Relaxed structures from a DFT study of N on O's site in amorphous In-Ga-Zn oxide (In:Ga:Zn = 1:1:4)

They can include metastable forms and reference structures, such as a clean host or a free molecule. Learned potentials proposed many of the starting structures, and made any amorphous part.

A periodic cell (Ga12In12NO83Zn48, charge -1), relaxed in HSE06:
156
Lattice="12.5209 0 0 0 12.5209 0 0 0 12.5209" pbc="T T T"
O 5.886 4.469 0.194
Zn 11.975 8.019 0.215
Zn 11.245 2.09 0.312
Ga 7.371 7.709 0.303
O 8.678 8.995 0.307
Zn 7.691 10.632 0.25
O 3.017 3.656 0.497
O 5.252 1.063 0.616
In 9.789 5.321 0.624
Ga 3.63 1.885 0.702
O 5.814 8.567 0.717
O 0.541 2.461 1.042
O 8.369 3.849 0.974
In 2.099 9.441 0.954
In 1.098 0.381 1.087
O 0.764 5.698 1.346
O 8.081 6.513 1.532
O 0.024 8.723 1.887
O 1.974 11.246 1.945
In 9.267 0.029 1.978
O 10.348 1.829 2.02
O 7.462 11.294 2.034
O 10.88 11.261 1.951
Zn 6.262 0.362 2.078
In 6.611 4.88 2.108
O 3.073 8.154 2.218
O 2.865 1.427 2.344
O 10.478 5.516 2.598
Zn 8.812 2.915 2.677
Zn 1.701 7.007 2.662
In 5.053 8.439 2.703
Ga 12.262 5.322 2.814
Ga 11.418 9.793 2.844
O 7.83 1.234 2.941
Zn 1.387 2.475 2.896
Zn 8.724 7.597 2.984
O 5.402 6.359 3.174
Zn 3.22 12.082 3.184
O 0.339 0.673 3.335
O 5.156 3.571 3.288
Zn 7.951 10.19 3.542
O 5.019 0.24 3.634
O 6.998 8.522 3.552
O 9.785 9.159 3.57
O 0.091 3.616 3.684
O 8.009 4.409 3.709
Zn 11.363 1.874 3.752
N 0.568 6.431 4.109
Ga 4.966 2.013 4.207
Zn 4.378 5.092 4.262
O 4.569 9.851 4.334
Zn 9.659 5.298 4.389
O 12.396 10.088 4.378
Ga 0.576 11.804 4.552
Zn 6.674 7.107 4.849
Zn 8.25 0.929 4.879
O 9.833 2.146 4.863
Zn 5.668 11.33 4.947
O 8.805 7.004 4.999
Zn 0.326 8.174 4.97
O 7.631 11.398 4.99
O 2.392 11.65 4.984
O 6.479 2.108 5.335
Zn 7.001 3.977 5.318
O 3.536 2.042 5.404
In 0.505 4.767 5.458
O 2.845 4.855 5.457
Zn 10.009 8.711 5.463
O 5.757 5.489 5.715
Zn 3.137 9.798 5.672
O 10.913 4.877 5.893
O 12.141 12.481 5.968
O 1.906 8.365 6.111
Zn 3.278 0.295 6.31
Zn 9.876 3.258 6.432
O 11.444 7.923 6.402
Ga 2.806 3.289 6.485
Zn 2.537 6.571 6.505
O 5.206 12.46 6.649
O 0.941 3.049 6.724
O 8.209 4.381 6.772
Zn 8.343 6.298 6.805
O 8.2 0.62 6.927
Zn 8.138 11.143 6.875
Ga 6.45 1.264 7.003
O 6.824 7.574 7.029
O 9.937 10.246 7.008
Zn 0.416 1.245 7.329
Ga 11.503 11.306 7.261
O 0.911 5.754 7.38
Ga 5.553 6.255 7.389
In 11.279 6.191 7.576
O 3.528 10.35 7.639
O 3.957 6.986 7.662
Zn 0.747 8.393 7.84
O 2.231 0.624 7.91
O 0.307 10.27 7.854
O 6.77 10.61 8.148
Zn 9.652 0.842 8.294
O 6.272 2.485 8.294
O 9.749 2.74 8.303
O 3.167 3.539 8.264
O 9.364 6.725 8.35
Zn 10.171 8.731 8.449
Zn 1.911 11.214 8.387
Zn 5.002 11.433 8.376
O 11.568 0.282 8.468
Zn 7.875 3.529 8.541
Zn 3.719 8.656 8.649
Zn 6.899 8.708 8.613
In 1.117 4.194 8.877
O 6.084 5.396 8.929
Zn 5.008 3.75 9.027
O 11.767 7.755 9.12
O 11.59 4.821 9.15
O 1.975 8.366 9.413
O 8.661 9.07 9.639
O 8.978 12.211 9.634
In 2.934 1.658 9.801
O 5.321 8.57 9.816
O 4.369 0.036 9.918
O 0.939 2.33 9.893
Zn 8.337 6.135 9.852
Zn 7.743 10.827 9.866
In 10.419 3.516 10.181
O 1.323 11.414 10.244
Zn 12.487 0.473 10.302
O 8.458 4.264 10.338
Zn 5.519 6.698 10.435
Zn 11.915 6.325 10.487
Zn 0.657 9.533 10.475
O 4.333 3.026 10.678
O 1.164 5.354 10.726
Zn 2.297 7.037 10.842
Ga 8.89 0.719 11.117
O 10.424 1.707 11.07
O 7.337 1.627 11.236
O 3.917 6.074 11.212
O 7.284 6.872 11.215
Zn 9.711 8.651 11.235
Zn 3.016 11.666 11.217
Zn 5.766 0.478 11.308
O 6.483 11.062 11.337
O 11.408 9.601 11.474
Zn 5.203 9.528 11.581
Zn 7.322 3.426 11.877
Ga 4.251 4.433 11.915
O 10.604 6.858 11.888
O 2.592 0.903 12.009
O 1.25 8.238 11.993
O 11.244 4.108 12.129
O 3.514 10.142 12.143
O 12.152 0.156 12.218
In 0.963 4.176 12.472
Zn 10.998 11.16 12.462
O 9.169 12.031 12.473
